Relaxed structures: amorphous Al0.6Hf0.4O1.03N0.44 on 4H-SiC

The learned potential PET-MAD made the insulator by melting and quenching. DFT then relaxed each cell, the stacks only partly.

A periodic stack with two interfaces, and hydrogen caps where the channel is cut (Al27C120H24Hf18N23O54Si120), relaxed in r2SCAN:
386
Lattice="9.2284 5.328 0 -9.2284 5.328 0 0 0 45.5483" pbc="T T T"
Si -4.615 2.667 0.038
Si 4.581 2.657 -0.004
Si -1.626 8.017 0
Si -3.063 5.298 0.051
Si -0.038 5.327 0.051
Si 3.042 5.338 0.072
Si -0.017 10.626 0.067
C -3.068 1.773 0.571
C 0.024 1.759 0.607
C -1.534 4.397 0.621
C 1.514 4.441 0.647
C 4.584 4.44 0.628
C -6.155 7.079 0.616
C -3.109 7.092 0.619
C -0.063 7.113 0.622
C 3.04 7.124 0.602
C 1.539 9.752 0.605
C -4.618 4.429 0.652
C 7.644 4.443 0.657
Si -3.066 1.775 2.484
Si 0.004 1.776 2.499
Si -4.614 4.438 2.525
Si -1.536 4.422 2.509
Si 1.534 4.436 2.524
Si 4.613 4.44 2.514
Si 7.676 4.441 2.522
Si -6.152 7.097 2.506
Si -3.081 7.104 2.514
Si -0.015 7.108 2.516
Si 3.068 7.11 2.515
Si 1.542 9.764 2.51
C -1.538 0.888 3.142
C 1.538 0.888 3.142
C -6.152 3.552 3.142
C -3.076 3.552 3.142
C 0 3.552 3.142
C 3.076 3.552 3.142
C 6.152 3.552 3.142
C -4.614 6.216 3.142
C -1.538 6.216 3.142
C 1.538 6.216 3.142
C 4.614 6.216 3.142
C 0 8.88 3.142
Si -1.538 0.888 5.036
Si 1.538 0.888 5.036
Si -6.152 3.552 5.036
Si -3.076 3.552 5.036
Si 0 3.552 5.036
Si 3.076 3.552 5.036
Si 6.152 3.552 5.036
Si -4.614 6.216 5.036
Si -1.538 6.216 5.036
Si 1.538 6.216 5.036
Si 4.614 6.216 5.036
Si 0 8.88 5.036
C -3.076 1.776 5.666
C 0 1.776 5.666
C 3.076 1.776 5.666
C -7.69 4.44 5.666
C -4.614 4.44 5.666
C -1.538 4.44 5.666
C 1.538 4.44 5.666
C 4.614 4.44 5.666
C 7.69 4.44 5.666
C -3.076 7.104 5.666
C 0 7.104 5.666
C 3.076 7.104 5.666
Si -3.076 1.776 7.554
Si 0 1.776 7.554
Si 3.076 1.776 7.554
Si -7.69 4.44 7.554
Si -4.614 4.44 7.554
Si -1.538 4.44 7.554
Si 1.538 4.44 7.554
Si 4.614 4.44 7.554
Si 7.69 4.44 7.554
Si -3.076 7.104 7.554
Si 0 7.104 7.554
Si 3.076 7.104 7.554
C 0 0 8.178
C -4.614 2.664 8.178
C -1.538 2.664 8.178
C 1.538 2.664 8.178
C 4.614 2.664 8.178
C -6.152 5.328 8.178
C -3.076 5.328 8.178
C 0 5.328 8.178
C 3.076 5.328 8.178
C 6.152 5.328 8.178
C -1.538 7.992 8.178
C 1.538 7.992 8.178
Si 0 0 10.071
Si -4.614 2.664 10.071
Si -1.538 2.664 10.071
Si 1.538 2.664 10.071
Si 4.614 2.664 10.071
Si -6.152 5.328 10.071
Si -3.076 5.328 10.071
Si 0 5.328 10.071
Si 3.076 5.328 10.071
Si 6.152 5.328 10.071
Si -1.538 7.992 10.071
Si 1.538 7.992 10.071
C -3.076 1.776 10.702
C 0 1.776 10.702
C 3.076 1.776 10.702
C -7.69 4.44 10.702
C -4.614 4.44 10.702
C -1.538 4.44 10.702
C 1.538 4.44 10.702
C 4.614 4.44 10.702
C 7.69 4.44 10.702
C -3.076 7.104 10.702
C 0 7.104 10.702
C 3.076 7.104 10.702
H -3.076 1.776 11.772
H 0 1.776 11.772
H 3.076 1.776 11.772
H -7.69 4.44 11.772
H -4.614 4.44 11.772
H -1.538 4.44 11.772
H 1.538 4.44 11.772
H 4.614 4.44 11.772
H 7.69 4.44 11.772
H -3.076 7.104 11.772
H 0 7.104 11.772
H 3.076 7.104 11.772
H -3.076 1.776 15.632
H 0 1.776 15.632
H 3.076 1.776 15.632
H -7.69 4.44 15.632
H -4.614 4.44 15.632
H -1.538 4.44 15.632
H 1.538 4.44 15.632
H 4.614 4.44 15.632
H 7.69 4.44 15.632
H -3.076 7.104 15.632
H 0 7.104 15.632
H 3.076 7.104 15.632
C -3.076 1.776 16.702
C 0 1.776 16.702
C 3.076 1.776 16.702
C -7.69 4.44 16.702
C -4.614 4.44 16.702
C -1.538 4.44 16.702
C 1.538 4.44 16.702
C 4.614 4.44 16.702
C 7.69 4.44 16.702
C -3.076 7.104 16.702
C 0 7.104 16.702
C 3.076 7.104 16.702
Si 0 0 17.333
Si -4.614 2.664 17.333
Si -1.538 2.664 17.333
Si 1.538 2.664 17.333
Si 4.614 2.664 17.333
Si -6.152 5.328 17.333
Si -3.076 5.328 17.333
Si 0 5.328 17.333
Si 3.076 5.328 17.333
Si 6.152 5.328 17.333
Si -1.538 7.992 17.333
Si 1.538 7.992 17.333
C 0 0 19.227
C -4.614 2.664 19.227
C -1.538 2.664 19.227
C 1.538 2.664 19.227
C 4.614 2.664 19.227
C -6.152 5.328 19.227
C -3.076 5.328 19.227
C 0 5.328 19.227
C 3.076 5.328 19.227
C 6.152 5.328 19.227
C -1.538 7.992 19.227
C 1.538 7.992 19.227
Si -3.076 1.776 19.85
Si 0 1.776 19.85
Si 3.076 1.776 19.85
Si -7.69 4.44 19.85
Si -4.614 4.44 19.85
Si -1.538 4.44 19.85
Si 1.538 4.44 19.85
Si 4.614 4.44 19.85
Si 7.69 4.44 19.85
Si -3.076 7.104 19.85
Si 0 7.104 19.85
Si 3.076 7.104 19.85
C -3.076 1.776 21.738
C 0 1.776 21.738
C 3.076 1.776 21.738
C -7.69 4.44 21.738
C -4.614 4.44 21.738
C -1.538 4.44 21.738
C 1.538 4.44 21.738
C 4.614 4.44 21.738
C 7.69 4.44 21.738
C -3.076 7.104 21.738
C 0 7.104 21.738
C 3.076 7.104 21.738
Si -1.538 0.888 22.369
Si 1.538 0.888 22.369
Si -6.152 3.552 22.369
Si -3.076 3.552 22.369
Si 0 3.552 22.369
Si 3.076 3.552 22.369
Si 6.152 3.552 22.369
Si -4.614 6.216 22.369
Si -1.538 6.216 22.369
Si 1.538 6.216 22.369
Si 4.614 6.216 22.369
Si 0 8.88 22.369
C -1.538 0.888 24.262
C 1.538 0.888 24.262
C -6.152 3.552 24.262
C -3.076 3.552 24.262
C 0 3.552 24.262
C 3.076 3.552 24.262
C 6.152 3.552 24.262
C -4.614 6.216 24.262
C -1.538 6.216 24.262
C 1.538 6.216 24.262
C 4.614 6.216 24.262
C 0 8.88 24.262
Si -3.062 1.778 24.89
Si -0.002 1.782 24.917
Si -4.611 4.433 24.881
Si -1.532 4.439 24.883
Si 1.522 4.435 24.873
Si 4.616 4.443 24.883
Si -6.147 7.096 24.907
Si -3.077 7.114 24.897
Si 0.005 7.111 24.896
Si 3.076 7.104 24.885
Si -1.527 9.769 24.902
Si 1.544 9.763 24.893
C 1.496 4.427 26.732
C -1.529 4.468 26.747
C -3.026 1.78 26.778
C 0.006 1.795 26.809
C -7.658 4.427 26.769
C -4.588 4.419 26.768
C 4.618 4.462 26.788
C -6.128 7.085 26.823
C -3.078 7.143 26.81
C 0.02 7.128 26.781
C 3.092 7.094 26.786
C -1.502 9.775 26.809
Si -3.053 5.35 27.335
Si 3.007 5.301 27.317
Si 6.199 5.344 27.344
Si 1.542 2.661 27.427
Si 4.604 2.696 27.423
Si -6.128 5.285 27.407
Si -9.161 5.356 27.437
Si -0.022 5.353 27.389
Si 4.662 7.949 27.376
Si -1.516 8.002 27.443
Si 1.567 7.989 27.444
Si -1.499 2.735 27.506
O 1.704 2.739 29.02
O 2.77 5.216 28.952
O -8.91 5.354 29.019
O -3.158 5.351 28.979
O -0.177 5.533 29.025
O 4.527 2.984 29.114
O -6.036 5.019 29.072
O 6.251 5.392 29.058
N 4.754 7.895 29.148
O -1.488 7.963 29.088
N -1.606 2.911 29.189
N 1.615 7.947 29.221
Al -4.439 4.396 29.725
Al -2.773 1.748 29.896
Al -0.015 7.212 29.905
Al 2.864 3.61 29.96
Al 1.395 9.767 30.041
Al 5.605 4.069 30.082
Hf 3.293 6.915 30.153
Hf -1.651 4.632 30.547
O 4.2 5.001 30.792
N 0.04 9.015 31.204
N -3.675 4.423 31.415
N -0.47 6.229 31.491
O -6.936 5.102 31.564
O 6.387 6.75 31.586
O -3.25 8.676 31.615
N 2.397 3.237 31.745
N 3.468 7.866 31.88
Hf -1.385 8.035 32.133
N -0.998 3.593 32.169
Al -5.374 4.352 32.229
Hf 0.868 4.376 32.584
Al 0.88 9.756 32.669
Hf 4.264 4.463 32.806
Hf -2.557 2.756 33.023
Hf 2.416 1.755 33.316
Al 2.474 7.319 33.28
N 2.523 5.549 33.531
O 0.719 0.588 33.605
O -5.355 5.479 33.631
O -1.19 9.032 33.765
O 5.562 5.408 33.914
N 1.642 8.692 33.934
O 3.796 3.104 34.187
N 1.148 3.256 34.245
N -1.569 1.939 34.819
O -3.547 3.7 34.756
Hf 7.305 5.233 34.78
Al -4.774 4.846 35.174
Al -7.661 4.52 35.283
Hf 2.517 4.482 35.427
O -6.997 6.305 35.544
Hf 0.43 2.053 35.812
O -0.005 10.153 36.081
N -6.153 4.004 36.379
Hf -2.664 2.763 36.522
O -4.229 6.043 36.478
O 1.961 6.369 36.496
O 6.658 4.518 36.566
N 4.936 6.822 36.717
N 1.115 3.831 36.824
O -1.792 4.695 36.928
N -1.167 7.33 36.936
Al 3.268 7.533 36.949
O 3.792 3.987 36.991
Hf 0.087 5.695 37.244
Al -1.027 9.108 37.155
O -1.04 1.88 37.335
Al 5.161 5.113 37.34
Al -2.611 6.255 37.254
Hf -6.067 5.777 37.458
N 1.628 1.555 38.151
Al 2.454 3.289 38.152
Al -0.066 1.132 38.586
O -0.687 10.02 38.694
O 3.136 7.591 38.814
O -3.179 2.976 39.008
O 5.501 4.886 39.103
O -2.802 6.287 39.074
O 4.042 2.342 39.227
O -5.285 4.919 39.156
N 0.173 5.938 39.249
O 2.844 4.458 39.475
Al -4.808 3.259 39.57
Hf 2.071 6.218 39.901
Al -4.377 6.277 39.85
O -0.904 1.568 40.042
Al 4.482 3.82 40.16
Hf 7.242 5.039 40.24
Al -2.181 2.758 40.465
Hf -1.353 6.095 40.56
O -3.042 8.736 41.103
O -4.559 3.177 41.334
N -1.569 4.268 41.318
O 6.361 6.564 41.43
O -4.146 6.125 41.521
N 2.623 6.777 41.699
O 4.085 4.293 41.886
O -0.223 7.219 41.881
O -0.89 10.031 41.861
O 1.183 4.522 42.055
Hf 4.483 6.6 42.486
Al -0.452 3.923 42.777
Hf -4.456 4.676 42.786
Al 1.164 6.325 42.797
Al 5.782 3.605 42.904
Al 2.652 3.925 42.928
Al -0.29 8.75 42.987
Al 7.717 6.066 43.068
N -1.267 2.5 43.692
N 6.073 5.318 43.734
O -4.65 2.706 43.915
O 1.744 2.794 43.912
O 4.574 2.777 43.904
O -6.003 5.217 43.885
O -0.05 5.354 43.944
O 2.963 5.421 43.948
O 1.159 7.923 43.878
O -1.791 8.188 43.869
O -3.025 5.208 43.978
O -0.143 10.439 43.99
Si -1.486 2.627 45.407
Si 1.564 2.657 45.527
Si -6.143 5.309 45.519
Si 6.106 5.323 45.486
Si 1.463 7.99 45.54

A periodic stack with two interfaces, and hydrogen caps where the channel is cut (Al27C120H24Hf18N23O54Si120), relaxed in r2SCAN:
386
Lattice="9.2284 5.328 0 -9.2284 5.328 0 0 0 46.0863" pbc="T T T"
Si -6.2 5.302 0.017
Si 6.187 5.378 0.007
Si -4.585 2.688 0.1
Si 4.646 2.701 0.062
Si -3.123 5.356 0.06
Si 1.559 7.971 0.057
C 0.012 1.779 0.582
C -1.542 4.464 0.567
C 1.577 4.453 0.59
C 4.646 4.473 0.619
C -6.139 7.108 0.586
C -3.073 7.119 0.645
C 0.018 7.093 0.627
C 3.108 7.096 0.631
C -1.54 9.751 0.574
C 1.527 9.754 0.646
C -3.039 1.803 0.65
C -4.641 4.453 0.666
Si -3.06 1.781 2.525
Si -0.001 1.776 2.484
Si 3.075 1.774 2.504
Si -4.621 4.441 2.54
Si -1.537 4.44 2.485
Si 1.546 4.445 2.491
Si 4.621 4.447 2.521
Si -3.072 7.107 2.528
Si 0.001 7.098 2.506
Si 3.08 7.095 2.526
Si -1.538 9.763 2.489
Si 1.532 9.767 2.521
C -1.538 0.888 3.142
C 1.538 0.888 3.142
C -6.152 3.552 3.142
C -3.076 3.552 3.142
C 0 3.552 3.142
C 3.076 3.552 3.142
C 6.152 3.552 3.142
C -4.614 6.216 3.142
C -1.538 6.216 3.142
C 1.538 6.216 3.142
C 4.614 6.216 3.142
C 0 8.88 3.142
Si -1.538 0.888 5.036
Si 1.538 0.888 5.036
Si -6.152 3.552 5.036
Si -3.076 3.552 5.036
Si 0 3.552 5.036
Si 3.076 3.552 5.036
Si 6.152 3.552 5.036
Si -4.614 6.216 5.036
Si -1.538 6.216 5.036
Si 1.538 6.216 5.036
Si 4.614 6.216 5.036
Si 0 8.88 5.036
C -3.076 1.776 5.666
C 0 1.776 5.666
C 3.076 1.776 5.666
C -7.69 4.44 5.666
C -4.614 4.44 5.666
C -1.538 4.44 5.666
C 1.538 4.44 5.666
C 4.614 4.44 5.666
C 7.69 4.44 5.666
C -3.076 7.104 5.666
C 0 7.104 5.666
C 3.076 7.104 5.666
Si -3.076 1.776 7.554
Si 0 1.776 7.554
Si 3.076 1.776 7.554
Si -7.69 4.44 7.554
Si -4.614 4.44 7.554
Si -1.538 4.44 7.554
Si 1.538 4.44 7.554
Si 4.614 4.44 7.554
Si 7.69 4.44 7.554
Si -3.076 7.104 7.554
Si 0 7.104 7.554
Si 3.076 7.104 7.554
C 0 0 8.178
C -4.614 2.664 8.178
C -1.538 2.664 8.178
C 1.538 2.664 8.178
C 4.614 2.664 8.178
C -6.152 5.328 8.178
C -3.076 5.328 8.178
C 0 5.328 8.178
C 3.076 5.328 8.178
C 6.152 5.328 8.178
C -1.538 7.992 8.178
C 1.538 7.992 8.178
Si 0 0 10.071
Si -4.614 2.664 10.071
Si -1.538 2.664 10.071
Si 1.538 2.664 10.071
Si 4.614 2.664 10.071
Si -6.152 5.328 10.071
Si -3.076 5.328 10.071
Si 0 5.328 10.071
Si 3.076 5.328 10.071
Si 6.152 5.328 10.071
Si -1.538 7.992 10.071
Si 1.538 7.992 10.071
C -3.076 1.776 10.702
C 0 1.776 10.702
C 3.076 1.776 10.702
C -7.69 4.44 10.702
C -4.614 4.44 10.702
C -1.538 4.44 10.702
C 1.538 4.44 10.702
C 4.614 4.44 10.702
C 7.69 4.44 10.702
C -3.076 7.104 10.702
C 0 7.104 10.702
C 3.076 7.104 10.702
H -3.076 1.776 11.772
H 0 1.776 11.772
H 3.076 1.776 11.772
H -7.69 4.44 11.772
H -4.614 4.44 11.772
H -1.538 4.44 11.772
H 1.538 4.44 11.772
H 4.614 4.44 11.772
H 7.69 4.44 11.772
H -3.076 7.104 11.772
H 0 7.104 11.772
H 3.076 7.104 11.772
H -3.076 1.776 15.632
H 0 1.776 15.632
H 3.076 1.776 15.632
H -7.69 4.44 15.632
H -4.614 4.44 15.632
H -1.538 4.44 15.632
H 1.538 4.44 15.632
H 4.614 4.44 15.632
H 7.69 4.44 15.632
H -3.076 7.104 15.632
H 0 7.104 15.632
H 3.076 7.104 15.632
C -3.076 1.776 16.702
C 0 1.776 16.702
C 3.076 1.776 16.702
C -7.69 4.44 16.702
C -4.614 4.44 16.702
C -1.538 4.44 16.702
C 1.538 4.44 16.702
C 4.614 4.44 16.702
C 7.69 4.44 16.702
C -3.076 7.104 16.702
C 0 7.104 16.702
C 3.076 7.104 16.702
Si 0 0 17.333
Si -4.614 2.664 17.333
Si -1.538 2.664 17.333
Si 1.538 2.664 17.333
Si 4.614 2.664 17.333
Si -6.152 5.328 17.333
Si -3.076 5.328 17.333
Si 0 5.328 17.333
Si 3.076 5.328 17.333
Si 6.152 5.328 17.333
Si -1.538 7.992 17.333
Si 1.538 7.992 17.333
C 0 0 19.227
C -4.614 2.664 19.227
C -1.538 2.664 19.227
C 1.538 2.664 19.227
C 4.614 2.664 19.227
C -6.152 5.328 19.227
C -3.076 5.328 19.227
C 0 5.328 19.227
C 3.076 5.328 19.227
C 6.152 5.328 19.227
C -1.538 7.992 19.227
C 1.538 7.992 19.227
Si -3.076 1.776 19.85
Si 0 1.776 19.85
Si 3.076 1.776 19.85
Si -7.69 4.44 19.85
Si -4.614 4.44 19.85
Si -1.538 4.44 19.85
Si 1.538 4.44 19.85
Si 4.614 4.44 19.85
Si 7.69 4.44 19.85
Si -3.076 7.104 19.85
Si 0 7.104 19.85
Si 3.076 7.104 19.85
C -3.076 1.776 21.738
C 0 1.776 21.738
C 3.076 1.776 21.738
C -7.69 4.44 21.738
C -4.614 4.44 21.738
C -1.538 4.44 21.738
C 1.538 4.44 21.738
C 4.614 4.44 21.738
C 7.69 4.44 21.738
C -3.076 7.104 21.738
C 0 7.104 21.738
C 3.076 7.104 21.738
Si -1.538 0.888 22.368
Si 1.538 0.888 22.368
Si -6.152 3.552 22.368
Si -3.076 3.552 22.368
Si 0 3.552 22.368
Si 3.076 3.552 22.368
Si 6.152 3.552 22.368
Si -4.614 6.216 22.368
Si -1.538 6.216 22.368
Si 1.538 6.216 22.368
Si 4.614 6.216 22.368
Si 0 8.88 22.368
C -1.538 0.888 24.262
C 1.538 0.888 24.262
C -6.152 3.552 24.262
C -3.076 3.552 24.262
C 0 3.552 24.262
C 3.076 3.552 24.262
C 6.152 3.552 24.262
C -4.614 6.216 24.262
C -1.538 6.216 24.262
C 1.538 6.216 24.262
C 4.614 6.216 24.262
C 0 8.88 24.262
Si -3.071 1.774 24.888
Si -0.007 1.779 24.893
Si -4.621 4.443 24.902
Si -1.543 4.434 24.912
Si 1.53 4.44 24.892
Si 4.612 4.433 24.884
Si -6.148 7.102 24.902
Si -3.069 7.097 24.894
Si 0.003 7.097 24.917
Si 3.067 7.103 24.879
Si -1.534 9.768 24.89
Si 1.537 9.768 24.894
C 3.057 7.099 26.744
C -0.016 1.778 26.784
C -4.644 4.438 26.821
C -1.566 4.415 26.805
C 1.512 4.435 26.764
C 4.602 4.418 26.769
C -6.145 7.1 26.81
C -3.062 7.09 26.764
C 0.004 7.091 26.824
C 6.151 7.086 26.791
C -1.53 9.769 26.788
C 1.522 9.774 26.798
Si 4.596 7.965 27.334
Si -0.003 0.017 27.383
Si 1.537 2.681 27.401
Si -6.183 5.332 27.427
Si 3.045 5.303 27.361
Si 6.134 5.293 27.36
Si -4.581 7.976 27.4
Si -1.533 7.979 27.418
Si -1.551 2.643 27.468
Si -3.092 5.33 27.461
Si -0.024 5.305 27.464
Si 1.532 7.993 27.462
O 1.455 2.637 29.003
O 6.133 5.24 29.024
O 3.001 5.405 28.965
O 4.565 7.773 28.997
O -4.429 7.901 29.036
O -1.57 8.103 29.037
O 0.17 0.131 29.099
O -0.194 5.201 29.072
N -3.134 5.278 29.186
O -6.286 5.357 29.17
N 1.692 8.118 29.177
N -1.545 2.587 29.289
Al 3.011 6.979 29.653
Al -1.595 4.472 29.827
Al 0.169 1.887 29.858
Al 1.467 9.761 29.874
Hf -4.617 6.093 30.291
Hf 5.941 6.89 30.3
Hf -2.828 8.816 30.373
O 3.889 6.673 31.158
O 0.68 1.676 31.478
O 6.491 5.285 31.497
N -4.152 7.703 31.538
O -1.61 4.715 31.569
O 1.133 9.74 31.673
O -4.59 4.849 31.862
O -2.812 2.46 31.982
N -1.499 8.052 32.005
Al -0.966 6.171 32.264
N 0.806 6.578 32.376
Al 0.275 8.342 32.428
Al 0.996 0.592 32.752
Hf 2.732 6.421 32.787
Hf -3.26 4.192 33.133
Hf -3.203 7.731 33.23
Hf 6.859 6.211 33.339
O -2.218 5.982 33.631
O 3.082 8.126 33.586
O -0.452 0.941 33.83
O 3.244 5.071 34.11
O 0.418 8.818 34.187
N 6.428 4.334 34.384
N -7.277 5.704 34.443
N -3.055 2.4 34.477
O -4.795 7.79 34.663
Al 2.176 9.118 34.657
N -4.404 4.753 35.03
Hf 4.569 4.44 35.356
Al 0.355 0.911 35.454
Hf -5.602 6.222 35.535
Hf -1.15 8.829 35.53
Hf -4.085 2.951 36.014
O 2.822 8.545 36.253
O 0.328 2.323 36.537
N 8.654 5.063 36.535
O 4.659 6.259 36.498
O 0.194 7.657 36.65
O -0.753 5.26 37.121
O -2.391 7.866 37.055
O 4.164 3.785 37.191
Al -0.72 3.591 37.298
O -6.715 6.141 37.295
O -2.521 3.2 37.434
Al 1.713 7.98 37.479
Al -1.015 6.828 37.671
Al 1.308 1.94 38.186
Hf 4.461 5.432 38.329
O 2.059 6.547 38.547
Hf -0.637 10.011 38.522
O 0.681 3.582 38.59
Al -2.855 8.295 38.838
N 1.33 9.262 38.784
Al -6.478 5.144 38.875
Al -3.216 3.442 39.098
N 6.286 4.786 39.121
O -0.053 1.154 39.205
Al 1.552 4.963 39.223
N -1.039 7.943 39.248
O 5.095 7.159 39.287
N -4.875 4.413 39.428
O 2.439 1.507 39.602
O -2.317 5.172 39.624
O 3.15 4.356 39.683
O -4.105 7.429 39.759
O -1.872 2.904 40.242
Al -3.848 5.739 40.269
Hf 0.765 7.703 40.324
Al 3.49 2.714 40.367
O 0.432 5.614 40.394
Al -0.504 1.883 40.806
Al -1.01 4.572 40.785
Hf 6.005 6.121 40.914
Al -5.337 3.659 41.216
N 2.103 8.87 41.52
O 0.115 3.269 41.75
N 7.824 5.967 41.773
N -4.392 5.162 41.958
N -4.145 2.394 42.062
N 3.453 2.598 42.153
O -0.186 7.681 42.187
O 4.83 5.127 42.263
O -1.692 5.186 42.316
Hf -3.112 3.854 43.179
Al 3.925 3.945 43.246
Hf 0.922 9.088 43.186
Hf -5.143 6.414 43.331
Al -0.865 6.464 43.339
Al 4.7 6.515 43.511
Al -1.417 0.827 43.598
Al 0.164 3.555 43.562
N -1.469 2.678 44.201
N 0.095 5.255 44.29
N -0.044 10.552 44.312
O 1.531 2.781 44.404
O -6.329 5.271 44.442
O 3.438 5.371 44.357
O 6.197 5.65 44.414
O -1.509 7.706 44.431
O -4.471 2.698 44.536
O 4.66 2.798 44.474
O -3.427 5.412 44.498
O 1.653 7.921 44.514
Si -1.514 2.688 46.001
Si 1.549 2.678 46.039
Si 0.043 5.338 45.983
Si -1.52 7.946 46.043
Si 0.013 10.634 46.013
Si 3.118 5.341 46.06
